Relaxed crystal structures

CaBC5 (C2), relaxed in r2SCAN:
{"group": "C2", "cell": {"a": 7.694, "b": 4.432, "c": 5.236, "beta": 122.24}, "sites": [["Ca", "2a", 0, 0.515, 0], ["B", "2b", 0, 0.3215, 0.5], ["C", "2b", 0, 0.6671, 0.5], ["C", "4c", 0.1696, 0.1502, 0.4917], ["C", "4c", 0.1671, 0.8225, 0.5022]]}

CaRhBN (P4/nmm), relaxed in r2SCAN:
{"group": "P4/nmm", "origin": 2, "cell": {"a": 3.663, "c": 7.731}, "sites": [["Ca", "2c", 0.25, 0.25, 0.3443], ["Rh", "2a", 0.75, 0.25, 0], ["B", "2c", 0.25, 0.25, 0.832], ["N", "2c", 0.25, 0.25, 0.654]]}

CaIr3BeB (P-6m2), relaxed in r2SCAN:
{"group": "P-6m2", "cell": {"a": 5.621, "c": 3.004}, "sites": [["Ca", "1a", 0, 0, 0], ["Ir", "3k", 0.4961, 0.5039, 0.5], ["B", "1c", "1/3", "2/3", 0], ["Be", "1e", "2/3", "1/3", 0]]}
